Relaxed point defects in PbSiO3 (P2/c)

Each is one defect in a periodic cell, named by the atoms that it adds and removes. Nearby atoms may have rearranged, and its site needn't be the most stable one. Unless it was free, the lattice is the bulk crystal's, which may come from another functional.

N in place of one O atom (NO71Pb24Si24, charge -1), loosely relaxed in r2SCAN:
120
Lattice="6.4642 0 -11.3075 11.251 -7.0587 0.0001 -11.251 -7.0587 -0.0001" pbc="T T T"
Si 3.407 -11.876 -10.874
Si 3.436 -4.824 -10.895
O 10.522 -10.194 -10.786
O 10.55 -3.143 -10.792
O 8.241 -8.855 -10.676
O 8.268 -1.82 -10.709
O 2.74 -6.159 -10.329
O 13.953 -6.153 -10.312
Pb 3.689 -8.466 -10.157
Pb 3.604 -1.397 -10.184
O 1.29 -8.566 -10.053
O 12.525 -8.55 -10.112
Si -3.986 -7.703 -10.085
Si 7.305 -7.625 -10.094
O 3.906 -10.904 -9.68
O 3.981 -3.866 -9.701
Si 11.531 -9.705 -9.571
Pb 0.593 -6.283 -9.572
Pb 11.8 -6.248 -9.567
Si 0.272 -9.712 -9.547
Pb 6.977 -11.348 -9.432
O 8.168 -6.451 -9.417
N -3.268 -6.372 -9.395
Pb 6.814 -3.977 -9.366
O 6.149 -8.255 -9.151
O 6.28 -1.561 -9.13
O 1.011 -10.991 -8.902
O 1.049 -3.912 -8.939
O -0.757 -9.01 -8.46
O 10.538 -8.985 -8.468
O 8.781 -10.994 -8.069
O 8.716 -3.938 -8.046
O 3.361 -1.532 -7.861
O 3.401 -8.622 -7.834
Pb 2.944 -11.069 -7.617
O 1.632 -6.548 -7.572
O 12.825 -6.533 -7.567
Pb 2.953 -3.986 -7.641
Pb -2.115 -6.295 -7.501
Si -1.796 -9.726 -7.394
Si 9.476 -9.704 -7.426
Pb 9.135 -6.253 -7.379
O 5.811 -11.041 -7.337
O 5.759 -3.92 -7.317
O 8.426 -8.561 -6.981
O -2.83 -8.594 -6.892
Pb 6.099 -8.525 -6.884
Si 2.413 -7.752 -6.865
Si 13.647 -7.719 -6.874
Pb -5.125 -8.454 -6.804
O 7.009 -6.189 -6.582
O -4.209 -6.223 -6.452
O 1.465 -8.913 -6.173
Si 6.307 -11.905 -6.062
O -0.836 -10.207 -6.137
Si 6.284 -4.84 -6.088
O -0.839 -3.108 -6.142
O 1.469 -1.81 -6.145
O -7.979 -7.045 -5.672
O 3.244 -7.103 -5.621
O 7.305 -10.959 -5.154
Si 0.183 -9.296 -5.226
O 4.988 -5.214 -5.154
O 7.285 -3.915 -5.167
Si 0.178 -2.211 -5.223
O 5.002 -12.237 -5.113
O -0.523 -7.95 -4.696
O 10.702 -7.943 -4.67
Pb 0.301 -5.632 -4.62
Pb 11.574 -5.66 -4.523
Si -7.164 -6.366 -4.426
Si 4.091 -6.39 -4.422
O 9.263 -5.558 -4.431
O -1.972 -5.549 -4.366
O 0.706 -10.23 -4.003
Pb 8.518 -7.864 -3.983
Pb -2.676 -7.837 -3.967
O 0.712 -3.16 -4.019
Si -2.999 -4.394 -3.899
Si 8.249 -4.406 -3.92
O -6.357 -7.551 -3.713
O 4.92 -7.552 -3.705
Pb 3.517 -3.076 -3.663
Pb 3.5 -10.14 -3.627
O 3.076 -12.578 -3.456
O 3.096 -5.52 -3.456
O -2.25 -10.201 -3.264
O -2.255 -3.118 -3.255
O -4.036 -5.108 -2.828
O 7.215 -5.122 -2.848
O 5.434 -3.155 -2.372
O 5.416 -10.215 -2.343
O 0.121 -5.465 -2.281
O 0.107 -12.614 -2.2
O 9.435 -7.519 -1.961
Pb -0.335 -3.071 -1.974
Pb -0.355 -10.128 -1.948
O -1.625 -7.571 -1.944
Pb -5.336 -7.884 -1.714
Pb 5.897 -7.886 -1.692
Si -5.053 -4.421 -1.725
Si 6.202 -4.427 -1.746
O 2.439 -10.238 -1.553
O 2.49 -3.171 -1.588
Si -0.812 -6.36 -1.283
Si 10.348 -6.42 -1.247
O -6.047 -5.584 -1.2
O 5.197 -5.579 -1.218
Pb -8.373 -5.708 -1.091
Pb 2.865 -5.674 -1.126
O -7.481 -7.973 -0.953
O 3.728 -7.969 -0.96
O -1.748 -12.292 -0.464
O -4.063 -10.999 -0.519
O -1.752 -5.224 -0.539
O -4.062 -3.93 -0.499
Si 3.009 -9.287 -0.362
Si 3.046 -2.238 -0.378
O 0.156 -6.988 -0.133
O -0.067 -0.177 -0.104

N in place of one O atom (NO71Pb24Si24, charge +1, atomic moments summing to 1.4 μB), loosely relaxed in r2SCAN:
120
Lattice="6.4642 0 -11.3075 11.251 -7.0587 0.0001 -11.251 -7.0587 -0.0001" pbc="T T T"
Si 3.415 -11.859 -10.884
O 8.21 -1.918 -10.886
O 10.561 -10.214 -10.792
O 8.271 -8.914 -10.75
Si 3.417 -4.81 -10.847
O 10.534 -3.16 -10.83
O 2.693 -6.128 -10.263
O 13.964 -6.134 -10.31
Pb 3.543 -8.416 -10.204
Pb 14.807 -8.435 -10.17
Si -3.984 -7.863 -10.192
O 1.232 -8.523 -10.123
O 12.509 -8.535 -10.06
Si 7.332 -7.725 -10.099
O 3.967 -10.902 -9.691
O 3.943 -3.839 -9.657
Si 0.241 -9.689 -9.591
Pb 11.81 -6.225 -9.578
Si 11.5 -9.69 -9.541
Pb 0.535 -6.227 -9.549
N -2.968 -6.616 -9.427
O 8.103 -6.51 -9.397
Pb 6.708 -10.923 -9.283
Pb 6.749 -4.076 -9.275
O 6.328 -8.58 -9.118
O 6.338 -1.545 -9.121
O 1.008 -10.944 -8.935
O 1.003 -3.895 -8.885
O -0.79 -8.968 -8.523
O 10.458 -8.97 -8.481
O 8.647 -10.923 -7.996
O 8.654 -3.844 -8.014
O 3.337 -8.566 -7.887
O 3.387 -1.505 -7.84
Pb 2.901 -11.004 -7.627
O 12.81 -6.527 -7.565
Pb 2.913 -3.939 -7.598
O 1.483 -6.549 -7.529
Si -1.807 -9.633 -7.406
Si 9.425 -9.647 -7.389
Pb 9.144 -6.192 -7.382
O 5.68 -10.817 -7.245
O 5.72 -3.795 -7.22
Pb -2.054 -6.054 -7.109
O 8.43 -8.48 -6.872
O -2.784 -8.443 -6.894
Si 2.368 -7.717 -6.884
Si 13.624 -7.719 -6.872
Pb -5.111 -8.398 -6.775
Pb 6.103 -8.366 -6.766
O -4.281 -6.054 -6.758
O 6.977 -6.078 -6.678
O -0.841 -10.148 -6.169
O -0.871 -3.119 -6.151
O 1.441 -1.849 -6.206
Si 6.244 -11.823 -6.1
O 1.491 -8.894 -6.129
Si 6.28 -4.767 -6.045
O 3.277 -7.025 -5.715
O 3.187 -0.015 -5.613
O 4.985 -12.291 -5.168
O 7.278 -10.971 -5.153
Si 0.195 -9.306 -5.215
Si 0.186 -2.259 -5.236
O 5.031 -5.211 -5.082
O 7.323 -3.895 -5.13
O -0.505 -7.98 -4.614
O 10.747 -7.992 -4.63
Pb 0.433 -5.703 -4.489
Pb 11.615 -5.695 -4.537
O -1.998 -5.579 -4.538
Si -7.158 -6.411 -4.431
Si 4.091 -6.409 -4.443
O 9.285 -5.586 -4.442
O 0.739 -3.233 -4.058
O 0.727 -10.288 -4.034
Pb -2.668 -7.941 -3.896
Pb 8.585 -7.892 -3.93
Si -2.988 -4.433 -3.935
Si 8.288 -4.431 -3.9
O -6.299 -7.592 -3.777
O 4.903 -7.611 -3.766
Pb 3.554 -10.157 -3.668
Pb 3.567 -3.123 -3.728
O 3.069 -5.582 -3.47
O 3.129 -12.614 -3.42
O -2.201 -3.185 -3.292
O -2.195 -10.231 -3.247
O -3.985 -5.151 -2.835
O 7.261 -5.143 -2.823
O 5.466 -10.245 -2.388
O 5.45 -3.182 -2.402
O 0.144 -12.599 -2.205
O 0.088 -5.528 -2.213
Pb -0.278 -10.17 -1.964
Pb -0.307 -3.111 -1.999
O -1.73 -7.559 -1.891
O 9.561 -7.573 -1.909
Si 6.215 -4.444 -1.752
Pb -5.338 -7.917 -1.743
Pb 5.916 -7.906 -1.741
Si -5.015 -4.449 -1.746
O 2.527 -3.274 -1.675
O 2.516 -10.315 -1.592
O 5.204 -5.606 -1.25
Si -0.867 -6.4 -1.21
Si 10.38 -6.378 -1.241
O -6.023 -5.608 -1.224
O -7.508 -8.023 -1.056
Pb -8.326 -5.696 -1.136
Pb 2.893 -5.723 -1.135
O 3.758 -8.02 -1.022
O -1.767 -12.26 -0.522
O -4.087 -10.988 -0.502
O -4.052 -3.943 -0.505
Si 3.065 -2.31 -0.492
Si 3.063 -9.34 -0.409
O -1.741 -5.237 -0.436
O 0.048 -7.111 -0.06
O -0.008 -14.105 -0.004

N in place of one O atom (NO71Pb24Si24, atomic moments summing to 0.7 μB), loosely relaxed in r2SCAN:
120
Lattice="6.4642 0 -11.3075 11.251 -7.0587 0.0001 -11.251 -7.0587 -0.0001" pbc="T T T"
O 6.463 -14.104 -11.298
Si 3.417 -11.868 -10.889
Si 3.418 -4.806 -10.889
O 10.531 -10.181 -10.797
O 8.239 -8.89 -10.782
O 10.531 -3.14 -10.813
O 8.231 -1.842 -10.803
O 2.714 -6.137 -10.307
O 13.979 -6.149 -10.321
Pb 3.57 -8.443 -10.191
Pb 14.881 -8.431 -10.199
O 12.571 -8.557 -10.146
O 1.251 -8.538 -10.09
Si -3.927 -7.723 -10.086
Si 7.3 -7.723 -10.086
O 3.952 -10.911 -9.69
O 3.967 -3.847 -9.699
Si 0.248 -9.7 -9.571
Si 11.552 -9.692 -9.596
Pb 11.814 -6.268 -9.594
Pb 0.55 -6.234 -9.583
O -3.089 -6.544 -9.403
O 8.117 -6.536 -9.389
Pb 6.741 -11.023 -9.333
Pb 6.799 -3.982 -9.336
O 6.318 -8.587 -9.106
O 6.336 -1.516 -9.101
O 1.009 -10.965 -8.928
O 1.04 -3.894 -8.918
O -0.777 -8.995 -8.485
N 10.472 -8.885 -8.486
O 8.651 -10.951 -8.051
O 8.687 -3.903 -8.041
O 3.355 -8.577 -7.868
O 3.378 -1.529 -7.864
Pb 2.896 -11.042 -7.633
O 1.527 -6.548 -7.566
O 12.824 -6.541 -7.579
Pb 2.951 -3.964 -7.637
Si -1.803 -9.697 -7.399
Si 9.394 -9.692 -7.375
Pb 9.137 -6.262 -7.374
Pb -2.107 -6.232 -7.386
O 5.726 -10.904 -7.269
O 5.744 -3.851 -7.279
O -2.807 -8.536 -6.882
Si 2.369 -7.723 -6.882
Si 13.646 -7.726 -6.883
O 8.378 -8.555 -6.823
Pb -5.127 -8.442 -6.779
Pb 6.065 -8.427 -6.77
O -4.27 -6.135 -6.661
O 6.97 -6.147 -6.645
O -0.837 -10.197 -6.156
O 1.465 -8.902 -6.162
O -0.835 -3.123 -6.176
O 1.46 -1.836 -6.185
Si 6.276 -11.864 -6.08
Si 6.279 -4.807 -6.079
O 3.231 -7.043 -5.673
O 3.247 -0.011 -5.657
O 7.305 -10.984 -5.153
Si 0.185 -9.315 -5.226
O 7.31 -3.925 -5.156
Si 0.189 -2.249 -5.234
O 5.005 -12.275 -5.129
O 5.002 -5.207 -5.13
O -0.524 -7.984 -4.655
O 10.728 -7.98 -4.662
Pb 0.348 -5.692 -4.535
Pb 11.598 -5.68 -4.53
Si -7.16 -6.398 -4.43
Si 4.081 -6.392 -4.44
O -1.973 -5.583 -4.433
O 9.282 -5.583 -4.419
O 0.723 -10.273 -4.029
O 0.723 -3.214 -4.044
Pb -2.686 -7.885 -3.935
Pb 8.568 -7.882 -3.924
Si -2.98 -4.428 -3.914
Si 8.272 -4.426 -3.912
O 4.902 -7.584 -3.757
Pb 3.544 -10.158 -3.682
O -6.331 -7.58 -3.742
Pb 3.552 -3.095 -3.687
O 3.092 -12.607 -3.453
O 3.088 -5.54 -3.458
O -2.221 -10.216 -3.268
O -2.218 -3.161 -3.272
O -4.01 -5.131 -2.831
O 7.241 -5.128 -2.831
O 5.448 -10.22 -2.39
O 5.451 -3.157 -2.392
O 0.144 -12.598 -2.204
O 0.137 -5.549 -2.209
Pb -0.322 -10.155 -1.974
Pb -0.314 -3.098 -1.976
O -1.69 -7.581 -1.92
O 9.582 -7.585 -1.908
Pb -5.337 -7.885 -1.728
Pb 5.917 -7.884 -1.739
Si -5.041 -4.428 -1.748
Si 6.209 -4.426 -1.749
O 2.504 -10.269 -1.617
O 2.506 -3.211 -1.633
Si -0.861 -6.398 -1.232
Si 10.401 -6.393 -1.224
O -6.048 -5.584 -1.231
O 5.2 -5.584 -1.243
Pb -8.368 -5.689 -1.127
Pb 2.886 -5.678 -1.132
O -7.497 -7.983 -1.004
O 3.755 -7.977 -1.002
O -1.771 -12.268 -0.533
O -4.079 -10.986 -0.505
O -1.775 -5.218 -0.531
O -4.076 -3.928 -0.507
Si 3.043 -9.304 -0.429
Si 3.045 -2.255 -0.435
O -0.018 -7.071 -0.006

N in place of one O atom (NO71Pb24Si24, charge +3), loosely relaxed in r2SCAN:
120
Lattice="6.4642 0 -11.3075 11.251 -7.0587 0.0001 -11.251 -7.0587 -0.0001" pbc="T T T"
Si 3.448 -11.832 -10.857
Si 3.346 -4.855 -10.853
O 10.59 -10.15 -10.753
O 10.464 -3.195 -10.844
O 8.089 -2.022 -10.789
O 8.343 -8.716 -10.73
O 1.168 -8.526 -10.472
Pb 3.641 -8.411 -10.202
O 13.973 -6.073 -10.244
Si -3.953 -7.794 -10.103
Si 7.294 -7.631 -10.082
O 12.572 -8.496 -10.038
Pb 14.969 -8.307 -10.014
O 2.841 -6.13 -9.995
O 3.797 -3.685 -9.827
O 4.045 -10.858 -9.705
Si 0.259 -9.677 -9.709
O -2.946 -6.631 -9.625
Si 11.543 -9.63 -9.508
Pb 6.721 -10.893 -9.367
O 8.015 -6.396 -9.353
Pb 11.892 -6.199 -9.393
Pb 0.624 -6.126 -9.446
Pb 6.858 -4.057 -9.339
O 6.303 -8.53 -9.135
O 6.303 -1.452 -9.056
O 1.119 -10.862 -9.047
O 1.01 -3.857 -8.84
O -0.678 -8.946 -8.565
O 10.507 -8.909 -8.444
O 8.685 -10.889 -8.096
O 8.748 -3.845 -8.085
O 3.251 -8.55 -7.93
Pb 3.006 -3.883 -7.654
Pb 2.968 -10.954 -7.626
O 3.514 -1.414 -7.632
Si -1.71 -9.64 -7.462
Pb -2.078 -6.182 -7.484
Si 9.449 -9.647 -7.407
O 1.422 -6.552 -7.423
O 12.967 -6.436 -7.379
Pb 9.133 -6.192 -7.355
O 5.699 -10.841 -7.335
O 5.747 -3.829 -7.289
O -2.705 -8.466 -6.952
O 8.434 -8.491 -6.887
O -4.238 -6.08 -6.9
Pb -5.027 -8.453 -6.773
Pb 6.131 -8.383 -6.777
Si 2.359 -7.719 -6.848
Si 13.715 -7.665 -6.672
O 6.981 -6.104 -6.609
Si 6.326 -11.847 -6.232
O -0.77 -10.162 -6.207
O -0.848 -3.11 -6.157
Si 6.275 -4.76 -6.067
O 1.478 -1.802 -6.125
O 1.545 -8.895 -6.028
O 3.344 -7.053 -5.721
O 5.093 -12.385 -5.282
O 7.331 -10.969 -5.284
O -8.075 -7.086 -5.26
Si 0.204 -9.323 -5.185
O 7.316 -3.869 -5.166
Si 0.176 -2.235 -5.224
O 5 -5.142 -5.105
O -0.517 -8.002 -4.596
O 10.701 -7.978 -4.634
Pb 0.315 -5.762 -4.594
O -1.977 -5.619 -4.625
Si -6.762 -6.575 -4.462
Si 4.114 -6.362 -4.463
Pb 11.52 -5.67 -4.521
O 9.24 -5.569 -4.383
Si -2.939 -4.444 -4.078
O 0.672 -10.306 -3.979
O 0.758 -3.193 -4.035
Pb -2.711 -7.902 -3.913
Pb 8.547 -7.911 -3.949
O -5.851 -7.772 -3.941
Si 8.23 -4.397 -3.898
O 4.932 -7.537 -3.721
Pb 3.261 -3.207 -3.699
O 3.054 -5.569 -3.491
Pb 3.584 -9.591 -3.424
O -2.208 -3.204 -3.362
O -2.261 -10.199 -3.24
O -3.969 -5.192 -3.01
O -7.23 -5.852 -2.948
O 7.153 -5.069 -2.838
O 5.568 -10.204 -2.493
O 0.188 -12.667 -2.15
O 0.037 -5.553 -2.242
O 5.424 -3.063 -2.227
Pb -0.375 -10.127 -1.951
Si -5.031 -4.512 -1.994
Pb -0.382 -3.148 -1.973
O -1.802 -7.578 -1.865
O 9.488 -7.586 -1.906
N -6.425 -5.678 -1.844
Si 6.204 -4.391 -1.68
Pb -5.681 -8.025 -1.589
Pb 5.995 -7.771 -1.631
O 2.377 -3.451 -1.585
O 2.388 -10.468 -1.394
O 3.705 -8.244 -1.325
Si -0.932 -6.39 -1.231
Si 10.356 -6.434 -1.225
Pb 2.812 -5.793 -1.172
O 5.165 -5.55 -1.211
O -7.805 -8.123 -1.137
Pb 2.414 -12.807 -0.751
O -1.772 -12.291 -0.52
O -4.048 -10.964 -0.48
O -1.852 -5.217 -0.514
O -4.382 -4.414 -0.515
Si 3.022 -9.385 -0.365
Si 2.883 -2.419 -0.439
O -0.034 -7.042 -0.027
O -0.011 -0.064 -0.027

N in place of one O atom (NO71Pb24Si24, charge +2, atomic moments summing to 0.7 μB), loosely relaxed in r2SCAN:
120
Lattice="6.4642 0 -11.3075 11.251 -7.0587 0.0001 -11.251 -7.0587 -0.0001" pbc="T T T"
Si 3.412 -11.842 -10.871
Si 3.315 -4.853 -10.892
O 10.574 -10.16 -10.762
O 10.547 -3.153 -10.813
O 8.174 -1.978 -10.802
O 8.335 -8.711 -10.727
O 13.925 -6.083 -10.271
O 1.258 -8.53 -10.178
Pb 3.615 -8.417 -10.172
O 12.57 -8.526 -10.055
Si -3.922 -7.793 -10.111
Si 7.294 -7.62 -10.075
Pb 14.952 -8.3 -10.015
O 2.821 -6.123 -10.024
O 3.769 -3.681 -9.866
O 3.995 -10.875 -9.708
Si 0.283 -9.689 -9.594
O -2.948 -6.614 -9.605
Si 11.538 -9.655 -9.518
Pb 0.617 -6.238 -9.478
Pb 6.742 -10.895 -9.389
Pb 11.844 -6.208 -9.417
O 8.02 -6.391 -9.342
Pb 6.862 -4.027 -9.335
O 6.32 -8.531 -9.122
O 6.35 -1.482 -9.068
O 1.064 -10.936 -8.94
O 0.992 -3.884 -8.849
O -0.716 -8.974 -8.495
O 10.507 -8.922 -8.455
O 8.688 -10.898 -8.105
O 8.713 -3.858 -8.027
O 3.322 -8.57 -7.876
Pb 2.965 -3.915 -7.682
Pb 2.964 -10.995 -7.613
O 3.49 -1.41 -7.643
Pb -2.067 -6.192 -7.476
O 5.725 -10.845 -7.358
Si -1.742 -9.658 -7.398
Si 9.45 -9.655 -7.415
O 1.436 -6.594 -7.447
O 12.918 -6.457 -7.412
Pb 9.124 -6.203 -7.338
O 5.745 -3.85 -7.3
O -2.72 -8.478 -6.881
O 8.432 -8.503 -6.893
O -4.232 -6.091 -6.895
Pb -5.044 -8.445 -6.763
Pb 6.117 -8.395 -6.771
Si 2.373 -7.744 -6.84
Si 13.684 -7.665 -6.689
O 6.978 -6.122 -6.59
Si 6.329 -11.852 -6.242
O -0.787 -10.185 -6.155
O -0.853 -3.117 -6.16
Si 6.27 -4.771 -6.071
O 1.465 -1.812 -6.13
O 1.551 -8.933 -6.042
O 3.307 -7.047 -5.69
O 5.072 -12.366 -5.318
O 7.339 -10.977 -5.294
O -8.134 -7.029 -5.294
Si 0.215 -9.33 -5.173
O 7.302 -3.882 -5.154
Si 0.169 -2.241 -5.222
O 4.989 -5.141 -5.111
O -0.486 -7.993 -4.606
O 10.693 -7.978 -4.644
Pb 0.345 -5.728 -4.584
O -1.959 -5.608 -4.604
Si -6.839 -6.51 -4.46
Pb 11.518 -5.673 -4.511
Si 4.104 -6.352 -4.449
O 9.238 -5.584 -4.411
Si -2.939 -4.444 -4.075
O 0.69 -10.299 -3.96
Pb -2.676 -7.908 -3.953
O 0.733 -3.197 -4.03
Pb 8.537 -7.916 -3.944
O -5.964 -7.714 -3.924
Si 8.231 -4.421 -3.9
O 4.928 -7.526 -3.718
Pb 3.389 -3.157 -3.692
O 3.062 -5.542 -3.479
Pb 3.57 -9.586 -3.425
O -2.218 -3.205 -3.346
O -2.263 -10.227 -3.233
O 3.875 -12.714 -3.046
O -3.998 -5.183 -3.028
O 7.176 -5.132 -2.84
O 5.605 -10.126 -2.541
O 5.406 -3.161 -2.332
O 0.156 -12.658 -2.156
O 0.056 -5.536 -2.231
Si -5.061 -4.464 -2.04
Pb -0.358 -3.129 -1.978
Pb -0.374 -10.15 -1.938
O -1.748 -7.589 -1.896
O 9.497 -7.599 -1.905
N -6.554 -5.486 -1.932
Pb -5.443 -8.09 -1.674
Si 6.187 -4.441 -1.718
Pb 5.995 -7.791 -1.628
O 2.478 -3.385 -1.583
O 2.377 -10.446 -1.404
O 3.704 -8.23 -1.313
Si -0.924 -6.387 -1.236
Si 10.355 -6.442 -1.217
Pb 2.817 -5.746 -1.176
O 5.163 -5.592 -1.207
O -7.643 -8.07 -1.107
Pb -8.759 -5.768 -0.762
O -4.417 -4.41 -0.554
O -1.791 -12.315 -0.504
O -4.079 -10.976 -0.51
O -1.88 -5.224 -0.547
Si 3.014 -9.375 -0.369
Si 2.997 -2.354 -0.434
O -0.032 -7.016 -0.014
O 0.002 -0.074 -0.031
